Relaxed structures from a DFT study of these cases:
- Re (P63/mmc)
- pseudomorphic Re on bare TaC(100)

They can include metastable forms and reference structures, such as a clean host or a free molecule. Learned potentials proposed many of the starting structures, and made any amorphous part.

Whole layers (C8ReTa8), relaxed in r2SCAN+rVV10 with the first 4 atoms held:
17
Lattice="2.6203 -1.7468 0 1.7468 2.6203 0 0 0 37.6" pbc="T T F"
Ta 0 0 2
C 2.184 0.437 2
C 0 0 4.227
Ta 2.184 0.437 4.227
Ta 0 0 6.432
C 2.184 0.437 6.457
C 0 0 8.646
Ta 2.184 0.437 8.708
Ta 0 0 10.889
C 2.184 0.437 10.895
C 0 0 13.132
Ta 2.184 0.437 13.075
C 2.184 0.437 15.347
Ta 0 0 15.371
C 0 0 17.49
Ta 2.184 0.437 17.604
Re 0 0 19.411

Whole layers (C8ReTa8, net moment 2.6 μB), relaxed in r2SCAN+rVV10 with the first 4 atoms held:
17
Lattice="2.6203 -1.7468 0 1.7468 2.6203 0 0 0 37.6" pbc="T T F"
Ta 0 0 2
C 2.184 0.437 2
C 0 0 4.227
Ta 2.184 0.437 4.227
Ta 0 0 6.448
C 2.184 0.437 6.453
C 0 0 8.658
Ta 2.184 0.437 8.698
Ta 0 0 10.893
C 2.184 0.437 10.906
C 0 0 13.132
Ta 2.184 0.437 13.114
Ta 0 0 15.363
C 2.184 0.437 15.364
C 0 0 17.603
Ta 2.184 0.437 17.633
Re 2.184 0.437 20.277

Whole layers (C8ReTa8, net moment 0.9 μB), relaxed in r2SCAN+rVV10 with the first 4 atoms held:
17
Lattice="2.6203 -1.7468 0 1.7468 2.6203 0 0 0 37.6" pbc="T T F"
Ta 0 0 2
C 2.184 0.437 2
C 0 0 4.227
Ta 2.184 0.437 4.227
Ta 0 0 6.461
C 2.184 0.437 6.452
C 0 0 8.662
Ta 2.184 0.437 8.705
Ta 0 0 10.878
C 2.184 0.437 10.923
C 0 0 13.144
Ta 2.184 0.436 13.14
C 2.184 0.436 15.313
Ta 0.001 0 15.369
Ta 2.184 0.436 17.474
C 0 0 17.99
Re 1.31 -0.873 19.522

Whole layers (C8ReTa8), relaxed in PBEsol with the first 4 atoms held:
17
Lattice="2.6203 -1.7468 0 1.7468 2.6203 0 0 0 37.6" pbc="T T F"
Ta 0 0 2
C 2.184 0.437 2
C 0 0 4.227
Ta 2.184 0.437 4.227
Ta 0 0 6.423
C 2.184 0.437 6.444
C 0 0 8.629
Ta 2.184 0.437 8.68
Ta 0 0 10.859
C 2.184 0.437 10.866
Ta 2.184 0.437 13.045
C 0 0 13.089
Ta 0 0 15.31
C 2.184 0.437 15.299
C 0 0 17.441
Ta 2.184 0.437 17.524
Re 0 0 19.35

Whole layers (C8ReTa8), relaxed in rev-vdW-DF2 with the first 4 atoms held:
17
Lattice="2.6203 -1.7468 0 1.7468 2.6203 0 0 0 37.6" pbc="T T F"
Ta 0 0 2
C 2.184 0.437 2
C 0 0 4.227
Ta 2.184 0.437 4.227
Ta 0 0 6.439
C 2.184 0.437 6.465
C 0 0 8.662
Ta 2.184 0.437 8.718
Ta 0 0 10.911
C 2.184 0.437 10.915
Ta 2.184 0.437 13.106
C 0 0 13.158
Ta 0 0 15.395
C 2.184 0.437 15.38
C 0 0 17.536
Ta 2.184 0.437 17.629
Re 0 0 19.467

Whole layers (C8ReTa8), relaxed in RPBE with the first 4 atoms held:
17
Lattice="2.6203 -1.7468 0 1.7468 2.6203 0 0 0 37.6" pbc="T T F"
Ta 0 0 2
C 2.184 0.437 2
C 0 0 4.227
Ta 2.184 0.437 4.227
Ta 0 0 6.459
C 2.184 0.437 6.49
C 0 0 8.704
Ta 2.184 0.437 8.767
Ta 0 0 10.976
C 2.184 0.437 10.98
C 0 0 13.248
Ta 2.184 0.437 13.187
Ta 0 0 15.51
C 2.184 0.437 15.487
C 0 0 17.668
Ta 2.184 0.437 17.759
Re 0 0 19.611

Whole layers (C8Re2Ta8), relaxed in r2SCAN+rVV10 with the first 4 atoms held:
18
Lattice="2.6203 -1.7468 0 1.7468 2.6203 0 0 0 37.6" pbc="T T F"
Ta 0 0 2
C 2.184 0.437 2
C 0 0 4.227
Ta 2.184 0.437 4.227
Ta 0.001 -0.001 6.429
C 2.185 0.436 6.456
C 0.003 -0.002 8.649
Ta 2.186 0.435 8.695
Ta 0.004 -0.003 10.896
C 2.187 0.434 10.885
C 0.005 -0.003 13.126
Ta 2.188 0.433 13.074
Ta 0.005 -0.004 15.325
C 2.189 0.433 15.342
C 0.006 -0.004 17.496
Ta 2.19 0.433 17.54
Re 0.006 -0.004 19.564
Re 2.191 0.432 20.826

Whole layers (C8Re2Ta8), relaxed in r2SCAN+rVV10 with the first 4 atoms held:
18
Lattice="2.6203 -1.7468 0 1.7468 2.6203 0 0 0 37.6" pbc="T T F"
Ta 0 0 2
C 2.184 0.437 2
C 0 0 4.227
Ta 2.184 0.437 4.227
Ta 0 0 6.461
C 2.184 0.437 6.454
C 0 0 8.659
Ta 2.184 0.436 8.71
Ta 0.001 0 10.875
C 2.184 0.436 10.927
C 0.001 0 13.139
Ta 2.184 0.436 13.137
C 2.184 0.436 15.335
Ta 0.001 -0.001 15.368
Ta 2.184 0.436 17.458
C 0.001 -0.001 17.8
Re 0.874 1.309 19.869
Re 1.311 -0.874 21.141

Whole layers (C8Re2Ta8), relaxed in PBEsol with the first 4 atoms held:
18
Lattice="2.6203 -1.7468 0 1.7468 2.6203 0 0 0 37.6" pbc="T T F"
Ta 0 0 2
C 2.184 0.437 2
C 0 0 4.227
Ta 2.184 0.437 4.227
Ta 0 0 6.421
C 2.184 0.437 6.443
C 0 0 8.63
Ta 2.184 0.437 8.669
Ta 0 0 10.864
C 2.184 0.437 10.857
Ta 2.184 0.437 13.043
C 0 0 13.083
Ta 0 0 15.273
C 2.184 0.437 15.291
C 0 0 17.447
Ta 2.184 0.437 17.468
Re 0 0 19.503
Re 2.184 0.437 20.767

Whole layers (C8Re2Ta8), relaxed in rev-vdW-DF2 with the first 4 atoms held:
18
Lattice="2.6203 -1.7468 0 1.7468 2.6203 0 0 0 37.6" pbc="T T F"
Ta 0 0 2
C 2.184 0.437 2
C 0 0 4.227
Ta 2.184 0.437 4.227
Ta 0 0 6.439
C 2.184 0.437 6.463
C 0 0 8.665
Ta 2.184 0.437 8.705
Ta 0 0 10.916
C 2.184 0.437 10.907
Ta 2.184 0.437 13.107
C 0 0 13.151
Ta 0 0 15.354
C 2.184 0.437 15.376
C 0 0 17.545
Ta 2.184 0.437 17.567
Re 0 0 19.625
Re 2.184 0.437 20.914

Whole layers (C8Re2Ta8), relaxed in RPBE with the first 4 atoms held:
18
Lattice="2.6203 -1.7468 0 1.7468 2.6203 0 0 0 37.6" pbc="T T F"
Ta 0 0 2
C 2.184 0.437 2
C 0 0 4.227
Ta 2.184 0.437 4.227
Ta 0 0 6.464
C 2.184 0.437 6.487
C 0 0 8.712
Ta 2.184 0.437 8.752
Ta 0 0 10.984
C 2.184 0.437 10.977
C 0 0 13.24
Ta 2.184 0.437 13.2
Ta 0 0 15.464
C 2.184 0.437 15.49
C 0 0 17.683
Ta 2.184 0.437 17.697
Re 0 0 19.785
Re 2.184 0.437 21.098

Whole layers (C8Re3Ta8), relaxed in r2SCAN+rVV10 with the first 4 atoms held:
19
Lattice="2.6203 -1.7468 0 1.7468 2.6203 0 0 0 37.6" pbc="T T F"
Ta 0 0 2
C 2.184 0.437 2
C 0 0 4.227
Ta 2.184 0.437 4.227
Ta 0 0 6.427
C 2.184 0.437 6.456
C 0 0 8.643
Ta 2.184 0.437 8.701
Ta 0 0 10.893
C 2.184 0.437 10.885
C 0 0 13.13
Ta 2.184 0.437 13.06
Ta 0 0 15.35
C 2.184 0.436 15.351
C 0 0 17.469
Ta 2.184 0.436 17.594
Re 0 0 19.498
Re 2.184 0.436 21.155
Re 0 0 22.401

Whole layers (C8Re3Ta8), relaxed in r2SCAN+rVV10 with the first 4 atoms held:
19
Lattice="2.6203 -1.7468 0 1.7468 2.6203 0 0 0 37.6" pbc="T T F"
Ta 0 0 2
C 2.184 0.437 2
C 0 0 4.227
Ta 2.184 0.437 4.227
Ta 0.001 -0.001 6.466
C 2.185 0.436 6.452
C 0.002 -0.002 8.663
Ta 2.186 0.435 8.707
Ta 0.003 -0.002 10.876
C 2.187 0.434 10.929
C 0.004 -0.003 13.147
Ta 2.187 0.434 13.155
C 2.188 0.434 15.317
Ta 0.005 -0.003 15.369
Ta 2.188 0.434 17.46
C 0.004 -0.003 18.007
Re 0.877 1.307 19.69
Re 1.315 -0.876 21.315
Re 0.878 1.307 22.528

Whole layers (C8Re3Ta8), relaxed in PBEsol with the first 4 atoms held:
19
Lattice="2.6203 -1.7468 0 1.7468 2.6203 0 0 0 37.6" pbc="T T F"
Ta 0 0 2
C 2.184 0.437 2
C 0 0 4.227
Ta 2.184 0.437 4.227
Ta 0 0 6.419
C 2.184 0.437 6.443
C 0 0 8.626
Ta 2.184 0.437 8.674
Ta 0 0 10.862
C 2.184 0.437 10.857
Ta 2.184 0.437 13.033
C 0 0 13.086
Ta 0 0 15.293
C 2.184 0.437 15.301
C 0 0 17.422
Ta 2.184 0.436 17.511
Re 0 0 19.436
Re 2.184 0.436 21.087
Re 0 0 22.329

Whole layers (C8Re3Ta8), relaxed in rev-vdW-DF2 with the first 4 atoms held:
19
Lattice="2.6203 -1.7468 0 1.7468 2.6203 0 0 0 37.6" pbc="T T F"
Ta 0 0 2
C 2.184 0.437 2
C 0 0 4.227
Ta 2.184 0.437 4.227
Ta 0 0 6.435
C 2.184 0.437 6.463
C 0 0 8.658
Ta 2.184 0.437 8.71
Ta 0 0 10.912
C 2.184 0.437 10.905
Ta 2.184 0.437 13.092
C 0 0 13.152
Ta 0 0 15.374
C 2.184 0.437 15.381
C 0 0 17.514
Ta 2.184 0.437 17.615
Re 0 0 19.545
Re 2.184 0.436 21.222
Re 0 0 22.489

Whole layers (C8Re3Ta8), relaxed in RPBE with the first 4 atoms held:
19
Lattice="2.6203 -1.7468 0 1.7468 2.6203 0 0 0 37.6" pbc="T T F"
Ta 0 0 2
C 2.184 0.437 2
C 0 0 4.227
Ta 2.184 0.437 4.227
Ta 0 0 6.456
C 2.184 0.437 6.489
C 0 0 8.702
Ta 2.184 0.437 8.759
Ta 0 0 10.979
C 2.184 0.437 10.971
C 0 0 13.243
Ta 2.184 0.437 13.175
Ta 0 0 15.488
C 2.184 0.437 15.49
C 0 0 17.648
Ta 2.184 0.437 17.745
Re 0 0 19.693
Re 2.184 0.436 21.397
Re 0 0 22.692
